Relaxed structures: Cmc21 BaZnF4(110) on Pnma GeSe(100)

2 cells of BaZnF4(110) on 5 of GeSe(100), with [001] along [011]; the film is strained by +3.0% and −2.5% in the plane and −0.4% along its normal. The learned potential PET-MAD placed the film on the substrate, for up to three pairs of terminations. DFT then relaxed up to 6 Å on each side of the interface, with the rest of the substrate held and the rest of the film rigid, and the same atoms of each slab alone.

The interface (20 Ba, 80 F, 50 Ge, 50 Se and 20 Zn atoms), relaxed in r2SCAN+rVV10:
220
Lattice="3.7854 4.5711 0 -11.3563 9.1422 0 0 0 61.44" pbc="T T F"
Ge -0.952 2.819 6.909
Ge -8.523 7.391 6.909
Ge -4.738 7.391 6.909
Ge -0.952 7.391 6.909
Ge -8.523 11.962 6.909
Se -2.842 4.536 7.121
Se 0.943 4.536 7.121
Se -10.413 9.107 7.121
Se -6.628 9.107 7.121
Se -2.842 9.107 7.121
Se -0.948 2.262 9.382
Se -4.734 6.833 9.382
Se -0.948 6.833 9.382
Se -8.519 11.404 9.382
Se -4.734 11.404 9.382
Ge -2.842 5.123 9.598
Ge 0.944 5.123 9.598
Ge -10.412 9.694 9.598
Ge -6.627 9.694 9.598
Ge -2.842 9.694 9.598
Ge -4.732 4.04 12.425
Ge -0.946 4.04 12.425
Ge 2.839 4.04 12.425
Ge -8.517 8.611 12.425
Ge -4.732 8.611 12.425
Se -2.839 2.337 12.693
Se 0.946 2.337 12.693
Se -6.625 6.908 12.693
Se -2.839 6.908 12.693
Se -6.625 11.479 12.693
Se -4.732 4.623 14.921
Se -0.946 4.623 14.921
Se 2.839 4.623 14.921
Se -8.517 9.194 14.921
Se -4.732 9.194 14.921
Ge 0.946 1.754 15.189
Ge -6.625 6.325 15.189
Ge -2.839 6.325 15.189
Ge 0.946 6.325 15.189
Ge -6.625 10.896 15.189
Ge -0.946 2.817 17.877
Ge -8.517 7.388 17.877
Ge -4.732 7.388 17.877
Ge -0.946 7.388 17.877
Ge -8.517 11.959 17.877
Se -2.839 4.519 18.145
Se 0.946 4.519 18.145
Se -10.41 9.091 18.145
Se -6.625 9.091 18.145
Se -2.839 9.091 18.145
Se -0.946 2.234 20.374
Se -4.732 6.805 20.374
Se -0.946 6.805 20.374
Se -8.517 11.376 20.374
Se -4.732 11.376 20.374
Ge -2.839 5.102 20.641
Ge 0.946 5.103 20.641
Ge -10.41 9.674 20.641
Ge -6.625 9.674 20.641
Ge -2.839 9.674 20.641
Ge -4.732 4.04 23.33
Ge -0.946 4.04 23.33
Ge 2.839 4.04 23.33
Ge -8.517 8.611 23.33
Ge -4.732 8.611 23.33
Se -2.839 2.337 23.597
Se 0.946 2.337 23.597
Se -6.625 6.908 23.597
Se -2.839 6.908 23.597
Se -6.625 11.479 23.597
Se -4.732 4.623 25.826
Se -0.946 4.623 25.826
Se 2.839 4.623 25.826
Se -8.517 9.194 25.826
Se -4.732 9.194 25.826
Ge 0.946 1.754 26.094
Ge -6.625 6.325 26.094
Ge -2.839 6.325 26.094
Ge 0.946 6.325 26.094
Ge -6.625 10.896 26.094
Ge -8.516 7.415 28.85
Ge -4.738 7.399 28.899
Se -10.434 9.109 28.926
Ge -8.542 11.953 28.89
Ge -0.935 2.787 29.017
Ge -0.95 7.373 28.971
Se -6.61 9.125 29.064
Se -2.836 9.096 29.101
Se -2.834 4.505 29.218
Se 0.924 4.516 29.198
Se -4.751 6.814 31.412
Se -8.518 6.865 31.361
Se -8.531 11.351 31.379
Se -0.927 2.174 31.505
Se -0.967 6.827 31.476
Ge -10.385 9.552 31.454
Ge -6.601 9.694 31.548
Ge -2.854 5.161 31.645
Ge -2.872 9.671 31.576
Ge 0.919 5.089 31.694
F -10.038 10.015 33.927
F -4.804 4.99 33.993
Zn -3.094 4.32 34.343
F -2.836 2.449 34.621
F -1.272 4.797 34.605
Zn -8.682 8.919 34.574
F -8.497 7.047 34.715
F -6.848 9.344 34.676
Ba -0.183 2.38 35.407
Ba -5.822 6.823 35.462
F 2.329 3.37 35.903
F -3.394 7.916 35.906
F -3.602 4.623 36.373
F -9.334 9.168 36.436
Ba -0.965 6.635 36.535
Ba -6.609 11.175 36.619
F -1.811 1.506 37.244
F -0.172 4.255 37.228
F -5.875 8.773 37.267
F -3.749 10.628 37.272
Zn 1.771 4.148 37.686
Zn -3.924 8.693 37.701
F 1.069 2.161 37.967
F -4.607 6.707 37.979
F -2.021 8.597 38.208
F -7.699 13.159 38.242
Zn -3.94 4.925 38.421
Zn -9.645 9.521 38.464
F -2.098 5.522 38.719
F -7.788 10.088 38.738
F -3.565 3.029 38.825
F -9.237 7.614 38.856
Ba -1.033 2.861 39.475
Ba -6.707 7.404 39.495
F 1.39 4.333 39.776
F -4.288 8.904 39.776
F -4.587 5.348 40.38
F -10.265 9.919 40.38
Ba -1.807 7.299 40.649
Ba -7.485 11.87 40.649
F -1.091 4.865 41.281
F -6.77 9.436 41.281
F -2.752 2.232 41.391
F -8.43 6.803 41.391
Zn 0.833 4.898 41.742
Zn -4.845 9.47 41.742
F 0.306 2.887 41.976
F -5.372 7.458 41.976
F 2.744 4.763 42.203
F -2.935 9.334 42.203
Zn 0.851 1.071 42.444
Zn -4.828 5.642 42.444
F -2.972 6.222 42.777
F -8.65 10.793 42.777
F -4.471 3.78 42.905
F -10.149 8.351 42.905
Ba -1.916 3.579 43.527
Ba -7.594 8.15 43.527
F 0.486 5.061 43.803
F -5.192 9.632 43.803
F 0.188 1.505 44.408
F -5.491 6.076 44.408
Ba -2.711 8.027 44.676
Ba -8.389 12.598 44.676
F -1.995 5.593 45.309
F -7.673 10.164 45.309
F -3.655 2.96 45.418
F -9.334 7.531 45.418
Zn -0.07 5.626 45.77
Zn -5.748 10.197 45.77
F -0.598 3.615 46.003
F -6.276 8.186 46.003
F 1.84 5.49 46.231
F -3.839 10.061 46.231
Zn -0.053 1.798 46.471
Zn -5.732 6.37 46.471
F 1.802 2.378 46.805
F -3.876 6.949 46.805
F -5.375 4.507 46.933
F -11.053 9.078 46.933
Ba -2.82 4.306 47.555
Ba -8.498 8.877 47.555
F -0.418 5.788 47.831
F -6.096 10.359 47.831
F -0.716 2.233 48.435
F -6.394 6.804 48.435
Ba 2.071 4.179 48.722
Ba -3.607 8.751 48.722
F -2.89 6.362 49.385
F -8.568 10.933 49.385
F -4.521 3.686 49.488
F -10.2 8.257 49.488
Zn -0.933 6.331 49.765
Zn -6.611 10.902 49.765
F -1.503 4.357 49.96
F -7.181 8.928 49.96
F 0.964 6.085 50.208
F -4.714 10.656 50.208
Zn -0.992 2.563 50.536
Zn -6.67 7.134 50.536
F -0.543 0.68 50.985
F 0.865 3.137 50.979
F -6.221 5.251 50.985
F -4.813 7.709 50.979
Ba -3.689 5.053 51.634
Ba -9.367 9.624 51.634
F -1.248 6.461 51.836
F -6.926 11.032 51.836
F -1.912 2.956 52.294
F -7.59 7.527 52.294
Ba 1.368 4.949 52.819
Ba -4.31 9.52 52.819
F -5.423 4.403 53.569
F -3.517 6.941 53.556
F -11.101 8.974 53.569
F -9.195 11.512 53.556
Zn -1.63 7.088 53.703
Zn -7.308 11.659 53.703
F -0.338 6.015 54.47
F -6.017 10.586 54.47

The strained slab of Cmc21 BaZnF4(110) alone (20 Ba, 80 F and 20 Zn atoms), relaxed in r2SCAN+rVV10:
120
Lattice="3.7854 4.5711 0 -11.3563 9.1422 0 0 0 34.56" pbc="T T F"
F -4.397 5.414 6.947
F -10.074 9.986 6.947
Zn -3.058 4.403 7.7
Zn -8.736 8.975 7.7
F -1.213 4.769 7.843
F -6.89 9.34 7.844
F -2.829 2.53 7.874
F -8.507 7.102 7.874
Ba -0.125 2.277 8.597
Ba -5.804 6.848 8.597
F 2.334 3.337 9.098
F -3.344 7.908 9.098
F -3.771 4.657 9.565
F -9.45 9.229 9.565
Ba -0.918 6.604 9.758
Ba -6.596 11.175 9.758
F -1.819 1.481 10.427
F -0.176 4.207 10.412
F -7.497 6.052 10.427
F -5.854 8.778 10.412
Zn 1.767 4.124 10.869
Zn -3.911 8.695 10.869
F 1.071 2.15 11.164
F -4.607 6.721 11.164
F -2.027 8.574 11.424
F -7.705 13.145 11.425
Zn -3.968 4.934 11.631
Zn -9.646 9.506 11.631
F -2.107 5.501 11.89
F -7.786 10.072 11.89
F -3.553 3.031 12.005
F -9.231 7.603 12.005
Ba -1.031 2.844 12.66
Ba -6.708 7.415 12.66
F 1.387 4.325 12.953
F -4.291 8.896 12.953
F -4.589 5.34 13.557
F -10.267 9.911 13.557
Ba -1.81 7.291 13.826
Ba -7.488 11.862 13.826
F -1.094 4.857 14.458
F -6.772 9.428 14.458
F -2.754 2.224 14.568
F -8.432 6.795 14.568
Zn 0.831 4.89 14.919
Zn -4.847 9.461 14.919
F 0.304 2.879 15.153
F -5.374 7.45 15.153
F 2.741 4.754 15.381
F -2.937 9.325 15.381
Zn 0.848 1.063 15.621
Zn -4.83 5.634 15.621
F -2.975 6.213 15.954
F -8.653 10.784 15.954
F -4.473 3.771 16.083
F -10.152 8.342 16.083
Ba -1.918 3.57 16.704
Ba -7.597 8.141 16.704
F 0.484 5.052 16.98
F -5.194 9.623 16.98
F 0.185 1.497 17.585
F -5.493 6.068 17.585
Ba -2.714 8.019 17.854
Ba -8.392 12.59 17.854
F -1.998 5.584 18.486
F -7.676 10.155 18.486
F -3.658 2.951 18.596
F -9.336 7.523 18.596
Zn -0.073 5.618 18.947
Zn -5.751 10.189 18.947
F -0.6 3.606 19.181
F -6.278 8.177 19.181
F 1.837 5.482 19.409
F -3.841 10.053 19.409
Zn -0.056 1.79 19.649
Zn -5.734 6.361 19.649
F 1.8 2.37 19.982
F -3.879 6.941 19.982
F -5.377 4.499 20.11
F -11.055 9.07 20.11
Ba -2.822 4.298 20.732
Ba -8.5 8.869 20.732
F -0.42 5.78 21.008
F -6.098 10.351 21.008
F -0.719 2.224 21.613
F -6.397 6.795 21.613
Ba 2.069 4.171 21.9
Ba -3.609 8.742 21.9
F -2.892 6.354 22.562
F -8.57 10.925 22.562
F -4.524 3.678 22.665
F -10.202 8.249 22.665
Zn -0.936 6.322 22.942
Zn -6.614 10.893 22.942
F -1.506 4.349 23.137
F -7.184 8.92 23.137
F 0.961 6.076 23.385
F -4.717 10.648 23.385
Zn -0.994 2.555 23.713
Zn -6.673 7.126 23.713
F -0.545 0.671 24.162
F 0.862 3.129 24.156
F -6.223 5.243 24.162
F -4.816 7.7 24.156
Ba -3.692 5.044 24.811
Ba -9.37 9.616 24.811
F -1.25 6.452 25.013
F -6.928 11.024 25.013
F -1.915 2.948 25.471
F -7.593 7.519 25.471
Ba 1.366 4.941 25.996
Ba -4.312 9.512 25.996
F -5.425 4.395 26.747
F -3.52 6.932 26.734
F -11.103 8.966 26.747
F -9.198 11.503 26.734
Zn -1.633 7.08 26.88
Zn -7.311 11.651 26.88
F -0.341 6.006 27.647
F -6.019 10.577 27.647

The interface (20 Ba, 80 F, 50 Ge, 50 Se and 20 Zn atoms), relaxed in r2SCAN+rVV10:
220
Lattice="3.7854 4.5711 0 -11.3563 9.1422 0 0 0 60.48" pbc="T T F"
Ge -0.952 2.819 7.051
Ge -8.523 7.391 7.051
Ge -4.738 7.391 7.051
Ge -0.952 7.391 7.051
Ge -8.523 11.962 7.051
Se -2.842 4.536 7.263
Se 0.943 4.536 7.263
Se -10.413 9.107 7.263
Se -6.628 9.107 7.263
Se -2.842 9.107 7.263
Se -0.948 2.262 9.523
Se -4.734 6.833 9.523
Se -0.948 6.833 9.523
Se -8.519 11.404 9.523
Se -4.734 11.404 9.523
Ge -2.842 5.123 9.739
Ge 0.944 5.123 9.739
Ge -10.412 9.694 9.739
Ge -6.627 9.694 9.739
Ge -2.842 9.694 9.739
Ge -4.732 4.04 12.567
Ge -0.946 4.04 12.567
Ge 2.839 4.04 12.567
Ge -8.517 8.611 12.567
Ge -4.732 8.611 12.567
Se -2.839 2.337 12.835
Se 0.946 2.337 12.835
Se -6.625 6.908 12.835
Se -2.839 6.908 12.835
Se -6.625 11.479 12.835
Se -4.732 4.623 15.063
Se -0.946 4.623 15.063
Se 2.839 4.623 15.063
Se -8.517 9.194 15.063
Se -4.732 9.194 15.063
Ge 0.946 1.754 15.331
Ge -6.625 6.325 15.331
Ge -2.839 6.325 15.331
Ge 0.946 6.325 15.331
Ge -6.625 10.896 15.331
Ge -0.946 2.817 18.019
Ge -8.517 7.388 18.019
Ge -4.732 7.388 18.019
Ge -0.946 7.388 18.019
Ge -8.517 11.959 18.019
Se -2.839 4.519 18.287
Se 0.946 4.519 18.287
Se -10.41 9.091 18.287
Se -6.625 9.091 18.287
Se -2.839 9.091 18.287
Se -0.946 2.234 20.515
Se -4.732 6.805 20.515
Se -0.946 6.805 20.515
Se -8.517 11.376 20.515
Se -4.732 11.376 20.515
Ge -2.839 5.102 20.783
Ge 0.946 5.103 20.783
Ge -10.41 9.674 20.783
Ge -6.625 9.674 20.783
Ge -2.839 9.674 20.783
Ge -4.732 4.04 23.471
Ge -0.946 4.04 23.471
Ge 2.839 4.04 23.471
Ge -8.517 8.611 23.471
Ge -4.732 8.611 23.471
Se -2.839 2.337 23.739
Se 0.946 2.337 23.739
Se -6.625 6.908 23.739
Se -2.839 6.908 23.739
Se -6.625 11.479 23.739
Se -4.732 4.623 25.967
Se -0.946 4.623 25.967
Se 2.839 4.623 25.967
Se -8.517 9.194 25.967
Se -4.732 9.194 25.967
Ge 0.946 1.754 26.235
Ge -6.625 6.325 26.235
Ge -2.839 6.325 26.235
Ge 0.946 6.325 26.235
Ge -6.625 10.896 26.235
Ge -0.91 7.48 28.903
Ge -8.492 7.473 28.954
Ge -4.747 7.462 28.997
Ge -0.938 2.82 29.108
Ge -8.457 11.951 29.109
Se -2.791 4.59 29.213
Se -6.629 9.146 29.215
Se -10.391 9.177 29.246
Se -2.813 9.164 29.212
Se 0.969 4.496 29.258
Se -0.893 6.846 31.385
Se -4.715 6.923 31.499
Se -4.695 11.307 31.466
Se -0.979 2.217 31.639
Ge -2.813 5.27 31.642
Se -8.483 11.454 31.603
Ge -2.753 9.669 31.695
Ge -10.38 9.753 31.703
Ge 0.895 5.003 31.757
Ge -6.613 9.659 31.858
F -6.483 10.174 34.146
F -0.749 5.529 34.207
Ba -3.485 3.391 34.466
Ba -9.153 8.038 34.493
F -4.13 5.826 34.817
F -9.796 10.46 34.798
F -2.252 8.471 34.984
F -7.913 13.075 34.962
Zn -0.258 1.213 35.485
Zn -5.95 5.761 35.478
F -5.726 7.727 35.604
F 1.599 5.957 35.708
F -4.109 10.496 35.656
F 0.019 3.142 35.779
Zn -5.997 9.599 36.044
Zn -0.342 5.028 36.065
F -2.253 4.549 36.465
F -7.901 9.153 36.465
F -6.303 11.478 36.628
F -0.637 6.914 36.659
Ba -3.232 7.12 37.063
Ba -8.901 11.736 37.077
F 0.048 0.973 37.464
F -5.663 5.632 37.465
F 0.412 4.646 38.014
F -5.26 9.188 37.977
Ba -2.383 2.664 38.32
Ba -8.07 7.239 38.326
F -3.155 5.088 38.943
F -8.825 9.663 38.945
F -1.52 7.738 39.048
F -7.168 12.298 39.054
Zn -5.06 5.075 39.401
Zn -10.739 9.647 39.401
F 1.145 2.516 39.635
F -4.533 7.087 39.635
F 2.493 5.211 39.862
F -3.185 9.782 39.862
Zn 0.601 4.332 40.103
Zn -5.077 8.903 40.103
F -1.255 3.752 40.436
F -6.933 8.323 40.436
F 0.244 6.194 40.565
F -5.434 10.765 40.565
Ba -2.311 6.395 41.186
Ba -7.989 10.966 41.186
F -4.713 4.913 41.462
F -10.391 9.484 41.462
F 1.264 3.898 42.067
F -4.414 8.469 42.067
Ba -1.516 1.947 42.336
Ba -7.194 6.518 42.336
F -2.232 4.381 42.968
F -7.91 8.952 42.968
F -0.572 7.014 43.077
F -6.25 11.585 43.077
Zn -4.157 4.348 43.429
Zn -9.835 8.919 43.429
F -3.629 6.359 43.663
F -9.307 10.93 43.663
F 3.397 4.484 43.89
F -2.281 9.055 43.89
Zn 1.505 3.604 44.13
Zn -4.173 8.175 44.13
F -0.351 3.025 44.464
F -6.029 7.596 44.464
F 1.148 5.467 44.592
F -4.53 10.038 44.592
Ba -1.407 5.668 45.214
Ba -7.085 10.239 45.214
F -3.809 4.186 45.49
F -9.487 8.757 45.49
F 2.167 3.17 46.094
F -3.511 7.741 46.094
Ba -0.612 1.219 46.363
Ba -6.29 5.79 46.363
F -1.328 3.654 46.996
F -7.006 8.225 46.996
F 0.332 6.286 47.105
F -5.346 10.857 47.105
Zn -3.253 3.62 47.456
Zn -8.931 8.191 47.456
F -2.725 5.632 47.69
F -8.404 10.203 47.69
F -1.377 8.327 47.918
F -7.055 12.898 47.918
Zn -3.27 7.448 48.158
Zn -8.948 12.019 48.158
F 0.572 2.272 48.5
F -5.106 6.843 48.5
F 2.055 4.748 48.617
F -3.623 9.319 48.617
Ba -0.509 4.959 49.233
Ba -6.187 9.53 49.233
F -2.904 3.514 49.572
F -8.582 8.085 49.572
F -2.628 6.973 50.085
F -8.306 11.544 50.085
Ba 0.296 0.475 50.488
Ba -5.382 5.046 50.488
F -0.458 2.932 50.928
F -6.137 7.503 50.928
F 1.276 5.459 51.127
F -4.402 10.03 51.127
Zn -2.378 2.851 51.556
Zn -8.056 7.422 51.556
F -1.774 4.914 51.915
F -0.525 7.421 51.85
F -7.452 9.485 51.915
F -6.203 11.992 51.85
Zn -2.392 6.74 52.057
Zn -8.071 11.311 52.057
F -4.202 6.254 52.56
F -9.88 10.825 52.56
F 2.959 3.93 52.77
F -2.719 8.501 52.77
Ba 0.449 4.014 53.118
Ba -5.229 8.585 53.118
F -1.724 2.535 53.373
F -7.402 7.107 53.373

The strained slab of Cmc21 BaZnF4(110) alone (20 Ba, 80 F and 20 Zn atoms), relaxed in r2SCAN+rVV10:
120
Lattice="3.7854 4.5711 0 -11.3563 9.1422 0 0 0 33.6" pbc="T T F"
F -0.752 5.613 7.221
F -6.43 10.184 7.221
Ba -3.501 3.424 7.474
Ba -9.179 7.995 7.473
F -4.117 5.836 7.842
F -9.794 10.408 7.842
F -2.237 8.511 7.994
F -7.915 13.082 7.994
Zn -0.247 1.22 8.536
Zn -5.926 5.791 8.536
F 0.065 3.168 8.738
F 1.612 6.013 8.699
F -5.613 7.739 8.737
F -4.066 10.584 8.699
Zn -0.328 5.045 9.05
Zn -6.006 9.616 9.05
F -2.236 4.539 9.455
F -7.914 9.11 9.455
F -0.62 6.943 9.652
F -6.298 11.514 9.652
Ba -3.213 7.144 10.094
Ba -8.891 11.715 10.094
F 0.03 1.025 10.506
F -5.648 5.596 10.506
F 0.414 4.662 11.018
F -5.264 9.233 11.018
Ba -2.386 2.675 11.344
Ba -8.065 7.246 11.344
F -3.146 5.104 11.959
F -8.824 9.675 11.959
F -1.497 7.74 12.077
F -7.175 12.311 12.077
Zn -5.057 5.085 12.426
Zn -10.735 9.656 12.426
F 1.149 2.525 12.66
F -4.53 7.096 12.66
F 2.497 5.221 12.888
F -3.181 9.792 12.888
Zn 0.604 4.341 13.128
Zn -5.074 8.912 13.128
F -1.251 3.762 13.461
F -6.929 8.333 13.461
F 0.248 6.204 13.59
F -5.431 10.775 13.59
Ba -2.307 6.405 14.211
Ba -7.985 10.976 14.211
F -4.709 4.922 14.488
F -10.388 9.494 14.488
F 1.267 3.907 15.092
F -4.411 8.478 15.092
Ba -1.512 1.956 15.361
Ba -7.19 6.527 15.361
F -2.228 4.391 15.993
F -7.906 8.962 15.993
F -0.568 7.023 16.103
F -6.246 11.595 16.103
Zn -4.153 4.357 16.454
Zn -9.831 8.928 16.454
F -3.626 6.369 16.688
F -9.304 10.94 16.688
F 3.401 4.493 16.916
F -2.278 9.064 16.916
Zn 1.508 3.614 17.156
Zn -4.17 8.185 17.156
F -0.347 3.034 17.489
F -6.025 7.605 17.489
F 1.151 5.476 17.617
F -4.527 10.047 17.617
Ba -1.403 5.677 18.239
Ba -7.082 10.248 18.239
F -3.805 4.195 18.515
F -9.484 8.766 18.515
F 2.171 3.18 19.12
F -3.507 7.751 19.12
Ba -0.608 1.229 19.389
Ba -6.287 5.8 19.389
F -1.324 3.663 20.021
F -7.002 8.234 20.021
F 0.336 6.296 20.13
F -5.342 10.867 20.13
Zn -3.249 3.63 20.482
Zn -8.927 8.201 20.482
F -2.722 5.641 20.715
F -8.4 10.212 20.715
F -1.374 8.336 20.943
F -7.052 12.908 20.943
Zn -3.266 7.457 21.183
Zn -8.944 12.028 21.183
F 0.576 2.282 21.525
F -5.103 6.853 21.525
F 2.059 4.757 21.642
F -3.62 9.328 21.642
Ba -0.506 4.969 22.259
Ba -6.184 9.54 22.259
F -2.9 3.523 22.597
F -8.578 8.095 22.597
F -2.625 6.982 23.111
F -8.303 11.553 23.111
Ba 0.299 0.484 23.513
Ba -5.379 5.055 23.513
F -0.455 2.941 23.954
F -6.133 7.512 23.954
F 1.28 5.469 24.152
F -4.399 10.04 24.152
Zn -2.375 2.86 24.581
Zn -8.053 7.431 24.581
F -1.77 4.924 24.94
F -0.522 7.431 24.876
F -7.448 9.495 24.94
F -6.2 12.002 24.876
Zn -2.389 6.749 25.083
Zn -8.067 11.32 25.083
F -4.198 6.263 25.585
F -9.876 10.834 25.585
F 2.962 3.94 25.795
F -2.716 8.511 25.795
Ba 0.453 4.024 26.143
Ba -5.225 8.595 26.143
F -1.721 2.545 26.399
F -7.399 7.116 26.399
